Relaxed surfaces of TiMnO4 (P4/m)

Miller indices refer to the conventional cell with roughly a = 10.0 Å, c = 2.9 Å. A slab's termination, or an adsorbate's site, needn't be the most stable one. Unless it was free, the lattice is the bulk crystal's, which may come from another functional.

A (110) slab (8 Mn, 32 O and 8 Ti atoms, net moment 24 μB), relaxed in r2SCAN+U:
48
Lattice="2.9234 0 0 0 14.1026 0 0 0 28.0894" pbc="T T F"
O 1.462 2.812 7.327
O 0 9.698 7.374
Ti 0 3.28 8.326
Mn 1.462 10.338 8.269
O 0 11.431 8.997
O 1.462 4.459 9.091
O 0 6.697 9.544
O 1.462 13.724 9.589
O 0 1.972 9.668
O 1.462 9.166 9.651
Mn 1.462 5.786 10.344
Ti 0 12.702 10.392
Mn 1.462 1.179 10.652
Ti 0 8.348 10.709
O 0 4.988 11.316
O 1.462 11.925 11.409
O 0 0.336 11.502
O 1.462 7.393 11.48
O 1.462 2.616 11.891
O 0 9.717 12.046
Ti 0 3.638 12.663
Mn 1.462 10.686 12.85
O 1.462 4.462 13.661
O 0 11.545 13.696
O 0 2.557 14.394
O 1.462 9.64 14.428
Mn 1.462 3.417 15.239
Ti 0 10.465 15.426
O 0 4.386 16.043
O 1.462 11.486 16.198
O 1.462 6.709 16.609
O 0 13.767 16.587
O 1.462 2.178 16.68
O 0 9.115 16.773
Ti 0 5.755 17.38
Mn 1.462 12.924 17.438
Ti 0 1.401 17.697
Mn 1.462 8.316 17.745
O 1.462 4.936 18.439
O 0 12.13 18.421
O 1.462 0.378 18.5
O 0 7.405 18.546
O 1.462 9.644 18.998
O 0 2.672 19.092
Mn 1.462 3.764 19.821
Ti 0 10.823 19.763
O 0 4.405 20.716
O 1.462 11.291 20.762

A (100) slab (8 Mn, 32 O and 8 Ti atoms, net moment 24 μB), relaxed in r2SCAN+U:
48
Lattice="2.9234 0 0 0 9.972 0 0 0 33.9523" pbc="T T F"
O 1.462 3.304 7.269
Ti 0 3.369 8.357
O 0 5.39 8.527
O 0 7.777 8.64
Mn 1.462 6.559 8.767
O 0 1.479 9.02
O 1.462 3.358 9.844
Mn 1.462 1.608 10.229
O 1.462 9.56 10.395
O 1.462 6.966 10.513
Ti 0 8.387 10.586
O 0 1.661 11.497
O 0 8.321 12.475
Ti 0 1.639 13.391
O 1.462 2.921 13.548
O 1.462 0.361 13.578
Mn 1.462 8.443 13.737
O 1.462 6.586 14.089
O 0 8.442 14.936
O 0 4.529 15.316
O 0 2.069 15.399
Mn 1.462 3.269 15.407
Ti 0 6.434 15.375
O 1.462 6.594 16.642
O 1.462 3.378 17.31
Mn 1.462 6.703 18.546
Ti 0 3.538 18.578
O 0 5.443 18.637
O 0 7.903 18.553
O 0 1.53 19.016
O 1.462 3.386 19.863
Mn 1.462 1.529 20.215
O 1.462 7.051 20.404
O 1.462 9.611 20.374
Ti 0 8.333 20.561
O 0 1.651 21.478
O 0 8.311 22.456
Ti 0 1.585 23.366
O 1.462 3.006 23.439
O 1.462 0.413 23.557
Mn 1.462 8.364 23.723
O 1.462 6.614 24.108
O 0 8.493 24.932
Mn 1.462 3.413 25.185
O 0 2.196 25.313
O 0 4.582 25.425
Ti 0 6.603 25.595
O 1.462 6.668 26.684

A (121) slab (20 Mn, 80 O and 20 Ti atoms, net moment 60 μB), relaxed in r2SCAN+U:
120
Lattice="10.3917 0 0 1.6449 11.4421 0 0 0 26.5714" pbc="T T F"
O 8.139 3.883 7.37
O 3.687 0.514 7.485
O 9.625 6.455 7.486
O 3.782 9.653 7.458
O 6.026 2.186 7.579
O 1.531 7.877 7.579
O 2.547 3.217 7.884
O 8.489 8.894 7.916
Ti 4.216 2.15 7.979
Mn 10.168 8.106 8.063
Ti 9.447 4.842 8.247
Mn 5.062 10.41 8.442
Mn 7.558 2.582 8.478
Ti 3.027 8.266 8.481
O 4.577 4.208 8.647
O 10.57 9.906 8.648
Mn 2.777 4.645 8.885
Ti 8.59 10.363 8.958
O 0.874 5.021 9.174
O 7.549 0.805 9.333
O 6.778 10.762 9.343
O 9.221 3.021 9.383
O 3.259 6.489 9.373
O 4.854 8.789 9.433
O 10.416 7.742 9.832
O 4.417 1.918 9.86
O 6.894 3.456 9.932
O 8.795 5.458 9.89
O 4.401 11.223 9.932
O 2.377 9.158 9.995
Ti 5.02 3.701 10.374
Mn 10.954 9.517 10.415
O 3.121 4.358 10.67
Ti 10.59 5.944 10.689
O 9.136 10.023 10.699
Mn 4.369 0.286 10.831
Mn 8.523 3.856 10.868
O 5.352 5.521 11.016
Ti 4.075 9.464 10.975
O 11.354 11.256 10.997
Ti 7.828 0.532 11.219
Mn 3.577 6.117 11.258
O 1.751 6.453 11.662
O 5.978 0.721 11.765
O 8.383 2.232 11.834
O 10.099 4.369 11.778
O 5.686 10.151 11.826
O 4.074 7.828 11.908
O 3.61 1.13 12.337
O 5.297 3.296 12.295
O 9.697 6.769 12.292
O 11.28 9.123 12.26
O 7.718 4.812 12.363
O 3.221 10.531 12.427
Ti 5.888 5.067 12.823
Mn 11.791 10.899 12.811
O 8.351 0.015 13.065
O 3.96 5.702 13.087
Ti 11.3 7.437 13.149
Mn 5.178 1.654 13.256
Mn 9.326 5.224 13.316
Ti 4.849 10.883 13.423
O 10.543 1.177 13.485
O 6.153 6.863 13.507
Ti 8.616 1.812 13.748
Mn 4.358 7.421 13.76
O 2.536 7.789 14.144
O 6.786 2.066 14.209
O 10.894 5.748 14.235
O 4.807 0.109 14.279
O 9.207 3.582 14.277
O 4.869 9.197 14.312
O 6.121 4.646 14.738
O 10.462 8.169 14.746
O 1.683 10.492 14.663
O 4.404 2.509 14.793
O 8.526 6.157 14.807
O 2.361 0.425 14.909
Mn 0.535 0.761 15.313
Ti 6.676 6.346 15.352
O 9.152 1.357 15.555
O 4.795 7.064 15.574
Ti 1.682 8.856 15.596
Mn 5.981 3.022 15.703
Mn 10.135 6.592 15.74
Ti 3.914 0.934 15.883
O 0.991 2.52 15.901
O 7.012 8.297 15.872
Ti 9.484 3.177 16.197
Mn 5.194 8.803 16.157
O 7.61 3.422 16.639
O 1.356 7.097 16.639
O 3.38 9.162 16.576
O 5.709 1.42 16.681
O 10.087 4.961 16.711
O 5.733 10.579 16.739
O 11.294 9.531 17.138
O 0.853 0.389 17.199
O 5.283 3.857 17.188
O 6.955 6.074 17.239
O 9.371 7.558 17.228
O 3.238 1.857 17.398
Ti 7.559 7.958 17.613
Mn 1.335 2.233 17.686
O 9.927 2.67 17.924
O 5.579 8.414 17.924
Mn 6.946 4.296 18.094
Mn 11.086 7.91 18.13
Ti 2.73 10.054 18.09
Ti 5.057 2.036 18.324
Mn 5.981 10.214 18.509
Ti 10.288 4.728 18.593
O 1.565 3.661 18.688
O 7.66 9.426 18.655
O 8.478 4.692 18.993
O 4.226 10.443 18.992
O 4.879 0.423 19.085
O 10.817 6.364 19.086
O 1.975 8.667 19.113
O 6.365 2.995 19.201

A (410) slab (20 Mn, 80 O and 20 Ti atoms, net moment 60 μB), relaxed in r2SCAN+U:
120
Lattice="2.9234 0 0 0 41.1157 0 0 0 30.8075" pbc="T T F"
O 0 33.67 7.417
O 1.462 25.027 7.555
O 0 29.676 7.838
O 0 27.34 8.311
Mn 1.462 28.518 8.254
Mn 1.462 33.709 8.527
Ti 0 25.297 8.617
O 1.462 31.846 9.057
Ti 0 30.726 9.595
O 0 23.639 9.695
O 0 34.188 9.742
O 1.462 29.377 9.849
O 1.462 15.315 10.001
O 1.462 25.663 10.044
O 0 19.997 10.246
O 0 17.653 10.707
Mn 1.462 18.856 10.661
Mn 1.462 24.053 10.856
Ti 0 15.668 11.032
O 1.462 39.784 11.156
O 0 31.163 11.404
O 1.462 35.86 11.425
O 1.462 22.152 11.514
Ti 0 34.58 11.599
Ti 0 21.065 12.02
O 0 24.428 12.042
O 0 13.98 12.147
O 1.462 33.374 12.053
O 1.462 19.666 12.261
Ti 0 39.675 12.259
O 1.462 5.668 12.468
O 1.462 16.002 12.482
Mn 1.462 31.568 12.64
O 0 10.353 12.716
O 0 37.839 12.707
Mn 1.462 9.207 13.13
Mn 1.462 36.663 13.139
O 0 8.009 13.174
Mn 1.462 14.398 13.279
O 1.462 29.844 13.388
O 0 35.492 13.431
Ti 0 6.014 13.51
O 1.462 40.261 13.524
O 0 21.451 13.844
O 1.462 26.16 13.754
O 0 31.849 13.785
Ti 0 24.881 13.91
O 1.462 12.506 13.978
O 1.462 23.689 14.369
Ti 0 11.415 14.478
O 0 14.781 14.501
O 0 4.33 14.609
O 1.462 10.021 14.73
Ti 0 29.953 14.691
O 1.462 6.346 14.935
O 1.462 37.256 14.943
O 0 0.855 15.039
Mn 1.462 21.883 15.052
O 0 28.139 15.099
Mn 1.462 40.803 15.291
Mn 1.462 26.917 15.516
O 0 39.581 15.709
Mn 1.462 4.722 15.755
O 0 25.749 15.768
O 1.462 20.258 15.873
O 1.462 30.464 15.864
O 1.462 16.583 16.077
Ti 0 37.767 16.117
O 0 22.274 16.198
O 0 11.823 16.306
Ti 0 15.189 16.33
O 1.462 2.915 16.438
O 1.462 14.098 16.83
Ti 0 1.723 16.897
O 0 5.153 16.963
O 0 35.871 17.022
O 1.462 0.444 17.054
Ti 0 20.59 17.297
O 1.462 27.459 17.283
O 0 32.228 17.377
O 1.462 37.876 17.42
Mn 1.462 12.206 17.528
O 0 18.595 17.634
Mn 1.462 17.398 17.677
Mn 1.462 31.057 17.668
O 0 16.252 18.092
O 0 29.881 18.1
Mn 1.462 36.152 18.168
O 1.462 10.603 18.325
O 1.462 20.936 18.339
O 1.462 6.938 18.546
Ti 0 28.045 18.549
O 0 12.624 18.66
O 0 2.176 18.766
Ti 0 5.539 18.788
O 1.462 34.346 18.754
Ti 0 33.139 19.208
O 1.462 4.453 19.294
O 1.462 31.86 19.383
O 0 36.557 19.404
O 1.462 27.936 19.651
Ti 0 10.936 19.775
Mn 1.462 2.552 19.952
Mn 1.462 7.748 20.146
O 0 8.952 20.1
O 0 6.607 20.561
O 1.462 0.941 20.764
O 1.462 11.29 20.806
O 1.462 38.343 20.958
O 0 2.966 21.113
O 0 33.532 21.066
Ti 0 36.994 21.212
O 1.462 35.874 21.75
Ti 0 1.307 22.19
Mn 1.462 34.011 22.281
O 0 40.38 22.496
Mn 1.462 39.202 22.553
O 0 38.044 22.969
O 1.462 1.577 23.253
O 0 34.05 23.391

A (131) slab (20 Mn, 80 O and 20 Ti atoms, net moment 60 μB), relaxed in r2SCAN+U:
120
Lattice="10.3917 0 0 2.4673 13.0488 0 0 0 26.443" pbc="T T F"
O 4.863 11.077 7.447
O 2.409 9.583 7.851
O 9.375 10.637 7.946
O 10.489 8.192 8.014
Mn 11.017 9.917 8.278
O 8.937 5.724 8.378
Mn 6.034 11.932 8.435
O 11.441 11.783 8.525
Ti 3.862 10.058 8.726
O 7.546 1.056 8.779
Ti 9.497 12.294 8.769
O 6.827 4.115 8.908
O 7.629 12.767 8.931
O 3.343 5.113 9.033
O 4.486 2.42 9.124
Ti 10.257 6.785 9.093
Ti 5.036 4.126 9.331
O 2.819 0.161 9.437
O 5.37 6.228 9.629
Mn 8.364 4.66 9.709
O 5.75 10.698 9.662
Mn 3.572 6.674 9.799
O 4.053 8.56 9.938
O 1.683 7.109 9.993
O 3.241 11.313 9.971
O 11.282 9.891 10.09
Mn 4.405 1.006 10.245
Mn 11.807 11.75 10.335
Ti 7.836 1.31 10.526
O 10.03 5.224 10.521
O 9.992 12.267 10.544
O 9.733 0.527 10.552
O 9.611 7.703 10.593
O 8.392 3.1 10.868
O 7.705 5.762 10.997
Ti 4.861 11.841 10.987
O 5.993 1.556 11.141
O 5.242 4.197 11.217
Ti 11.404 8.303 11.285
Ti 5.839 6.056 11.431
O 3.635 2.054 11.627
O 3.924 6.724 11.61
O 6.501 12.636 11.574
O 6.145 7.952 11.734
Mn 9.333 6.289 11.859
Mn 4.373 8.561 11.875
O 1.591 0.092 12.105
O 2.544 8.981 12.186
O 4.861 10.373 12.152
O 12.125 11.727 12.22
Mn 10.138 0.536 12.396
Mn 5.198 2.738 12.442
O 8.377 1.136 12.543
O 10.565 2.35 12.711
O 10.905 6.981 12.659
O 10.48 9.443 12.705
Ti 8.617 3.001 12.823
Ti 3.278 0.613 13.018
O 9.206 4.865 13.078
O 8.524 7.499 13.167
O 6.802 3.357 13.276
O 6.12 5.991 13.365
Ti 12.049 10.243 13.425
Ti 6.709 7.855 13.62
O 4.847 1.414 13.738
O 4.761 8.506 13.732
O 4.421 3.876 13.784
O 6.949 9.72 13.9
Mn 10.128 8.118 14.001
Mn 5.189 10.32 14.047
O 5.669 12.178 14.223
O 10.465 0.484 14.291
O 2.391 1.875 14.257
O 3.344 10.764 14.338
Mn 0.561 2.295 14.568
Mn 5.993 4.567 14.584
O 9.181 2.905 14.709
O 1.01 4.132 14.833
O 11.691 8.802 14.816
O 11.292 11.269 14.869
Ti 9.487 4.801 15.012
Ti 3.923 2.553 15.158
O 10.084 6.659 15.226
O 9.334 9.3 15.302
O 7.621 5.094 15.446
Ti 2.541 12.064 15.456
O 6.934 7.756 15.575
O 5.715 3.153 15.85
O 5.296 5.633 15.922
Ti 7.491 9.546 15.917
O 5.594 10.33 15.892
O 7.802 11.638 15.899
Mn 5.986 12.155 16.108
Mn 10.921 9.85 16.198
O 4.044 0.965 16.353
O 0.882 2.296 16.505
O 3.251 3.747 16.45
O 4.16 12.592 16.472
Mn 1.363 4.182 16.645
Mn 6.963 6.196 16.734
O 9.577 0.158 16.781
O 9.956 4.629 16.814
O 2.116 10.695 17.006
Ti 10.29 6.731 17.112
Ti 5.069 4.072 17.35
O 10.84 8.437 17.32
O 1.591 5.743 17.41
O 8.5 6.741 17.535
O 10.164 11.138 17.512
Ti 1.073 0.798 17.717
O 7.781 9.8 17.664
Ti 8.296 11.611 17.674
O 6.353 12.122 17.918
Mn 11.76 11.973 18.008
O 6.39 5.132 18.065
Mn 4.309 0.939 18.165
O 4.837 2.664 18.429
O 5.951 0.219 18.497
O 2.526 1.273 18.592
O 2.538 12.828 18.996

A (320) slab (16 Mn, 64 O and 16 Ti atoms, net moment 48 μB), relaxed in r2SCAN+U:
96
Lattice="2.9234 0 0 0 35.9546 0 0 0 29.5928" pbc="T T F"
O 0 30.309 7.287
Mn 1.462 30.731 8.31
O 1.462 1.329 8.802
O 0 26.71 9.035
O 0 31.598 9.301
O 1.462 29.154 9.478
Mn 1.462 25.751 9.81
Ti 0 1.599 9.873
O 0 8.01 10.209
O 0 24.658 10.249
Ti 0 28.273 10.341
O 1.462 22.225 10.364
O 1.462 33.724 10.358
O 0 0.049 10.937
O 1.462 2.599 10.855
Ti 0 32.558 10.918
O 1.462 27.082 11.036
Mn 1.462 8.478 11.217
Ti 0 22.859 11.262
O 1.462 15.132 11.559
Mn 1.462 35.023 11.728
O 0 4.7 11.751
O 1.462 31.574 11.752
O 0 29.279 11.922
O 0 9.41 12.089
Mn 1.462 3.664 12.345
O 1.462 7.077 12.36
O 0 34.016 12.38
O 1.462 23.688 12.464
Ti 0 15.4 12.632
O 0 21.671 12.853
Mn 1.462 30.087 12.928
O 0 2.662 13.142
O 1.462 11.565 13.129
O 1.462 0.219 13.243
Ti 0 6.098 13.275
O 1.462 16.417 13.603
Ti 0 10.447 13.742
O 0 13.866 13.702
O 1.462 4.977 13.793
Mn 1.462 22.442 13.798
O 0 30.757 13.908
Ti 0 1.095 14.175
O 1.462 28.745 14.251
O 0 18.546 14.428
O 1.462 9.441 14.54
Mn 1.462 12.906 14.522
O 0 7.157 14.818
O 0 23.266 14.775
Mn 1.462 17.517 15.07
O 1.462 20.983 15.053
O 0 11.878 15.164
O 1.462 1.678 15.342
Ti 0 29.328 15.418
O 0 35.621 15.685
Mn 1.462 7.981 15.794
O 1.462 25.446 15.799
O 0 16.557 15.891
Ti 0 19.976 15.851
O 1.462 14.007 15.99
Ti 0 24.325 16.318
O 1.462 30.204 16.349
O 1.462 18.858 16.463
O 0 27.761 16.45
Mn 1.462 0.336 16.665
O 0 8.752 16.74
Ti 0 15.023 16.96
O 1.462 6.736 17.128
O 1.462 23.346 17.233
Mn 1.462 26.759 17.247
O 0 32.362 17.213
O 0 21.013 17.504
O 0 1.144 17.67
O 0 25.723 17.842
O 1.462 34.803 17.841
Mn 1.462 31.354 17.865
O 1.462 15.291 18.034
Ti 0 7.564 18.33
Mn 1.462 21.945 18.376
O 1.462 3.342 18.557
O 1.462 27.824 18.738
O 0 30.374 18.656
Ti 0 33.82 18.674
O 1.462 8.198 19.229
O 1.462 32.653 19.235
Ti 0 2.15 19.252
O 0 5.765 19.344
O 0 22.413 19.384
Ti 0 28.824 19.719
Mn 1.462 4.672 19.783
O 1.462 1.269 20.115
O 0 34.78 20.292
O 0 3.714 20.558
O 1.462 29.095 20.791
Mn 1.462 35.647 21.282
O 0 0.114 22.306

A (211) slab (20 Mn, 80 O and 20 Ti atoms, net moment 60 μB), relaxed in r2SCAN+U:
120
Lattice="10.3917 0 0 -1.6449 11.4421 0 0 0 26.835" pbc="T T F"
O 6.375 4.341 7.382
O 0.292 10.146 7.429
O 0.76 3.507 7.832
O 5.224 9.236 7.766
O 2.738 1.415 7.982
O 8.934 5.09 7.981
O 7.135 7.339 7.976
O 2.704 10.658 8.147
Mn 5.926 3.034 8.415
Ti -0.129 8.732 8.437
Ti 7.305 5.615 8.539
Ti 2.357 3.038 8.609
Mn 0.228 5.05 8.614
Ti 4.419 10.705 8.565
Mn 6.748 8.992 8.661
Mn 1.087 11.204 8.791
O 5.954 1.233 9.019
O 4.344 3.545 9.074
O 0.039 6.912 9.068
O 8.638 9.248 9.117
O 2.073 5.049 9.181
O 6.421 10.798 9.227
O 1.124 0.274 9.833
O 6.774 3.819 9.762
O 5.551 5.973 9.798
O 0.745 9.535 9.782
O 3.502 0.573 10.439
O 1.94 2.808 10.41
O -0.156 4.762 10.359
O 8.044 6.322 10.392
O 6.277 8.64 10.374
O 4.209 10.444 10.406
Mn 5.188 4.366 10.656
Ti -0.979 10.042 10.769
Ti 5.319 0.888 10.867
Mn -0.555 6.533 10.943
Ti 1.823 4.71 10.992
Mn 6.008 10.468 11.006
Ti 6.447 6.85 11.205
Mn 1.887 1.14 11.321
O 5.078 2.666 11.543
O 3.611 4.937 11.531
O 7.234 0.752 11.602
O 1.241 6.459 11.587
O -0.866 8.295 11.604
O 7.818 10.617 11.557
O 0.308 1.675 12.243
O 5.984 5.167 12.155
O 4.746 7.338 12.233
O -0.093 10.945 12.187
O 9.435 6.138 12.75
O 5.053 0.448 12.77
O 1.182 4.223 12.831
O 5.496 10.04 12.806
O 2.669 1.949 12.893
O 7.206 7.697 12.858
Mn 4.4 5.698 13.116
Ti 8.63 11.376 13.221
Mn 6.827 0.385 13.427
Ti 4.51 2.23 13.363
Mn 9.022 7.869 13.408
Ti 0.947 6.024 13.472
Ti 5.574 8.32 13.614
Mn 1.057 2.556 13.719
O 2.788 6.305 13.942
O 8.643 0.556 13.977
O 4.276 4.031 14.004
O 8.708 9.656 14.029
O 6.414 2.116 14.085
O 0.404 7.806 14.065
O 0.711 0.916 14.602
O 5.149 6.579 14.592
O 3.906 8.75 14.648
O 9.865 3.087 14.681
O 4.216 1.794 15.248
O 8.614 7.501 15.233
O 4.678 11.401 15.231
O 1.846 3.317 15.304
O 0.379 5.588 15.292
O 6.387 9.079 15.278
Mn 3.57 7.114 15.514
Ti 9.402 1.404 15.63
Ti 3.634 3.544 15.843
Mn 8.196 9.228 15.829
Mn 6.012 1.721 15.892
Ti 0.138 7.366 15.968
Ti 4.791 9.654 16.066
Mn 0.269 3.887 16.179
O 7.805 1.932 16.443
O 3.517 5.446 16.425
O 1.955 7.681 16.396
O -0.396 9.252 16.429
O 5.613 3.492 16.476
O 7.927 11.056 16.461
O -0.094 2.281 17.037
O 4.333 7.979 17.002
O 9.075 4.435 17.073
O 3.067 10.16 17.053
O 7.783 8.898 17.608
O 3.385 3.205 17.654
O 5.566 10.448 17.718
O 5.418 1.342 17.767
O 1.113 4.708 17.761
O -0.497 7.021 17.816
Mn 2.725 8.491 18.044
Mn 5.229 3.204 18.221
Ti 3.1 5.216 18.226
Mn 7.456 10.703 18.174
Ti 8.544 2.639 18.296
Ti -0.607 8.991 18.27
Mn -0.469 5.219 18.42
Ti 3.942 10.964 18.398
O 1.108 9.037 18.688
O 8.714 0.915 18.859
O 6.915 3.164 18.854
O 2.719 6.839 18.853
O 4.697 4.747 19.003
O -1.411 10.46 19.069
O 3.52 9.55 19.406
O 9.474 3.913 19.453
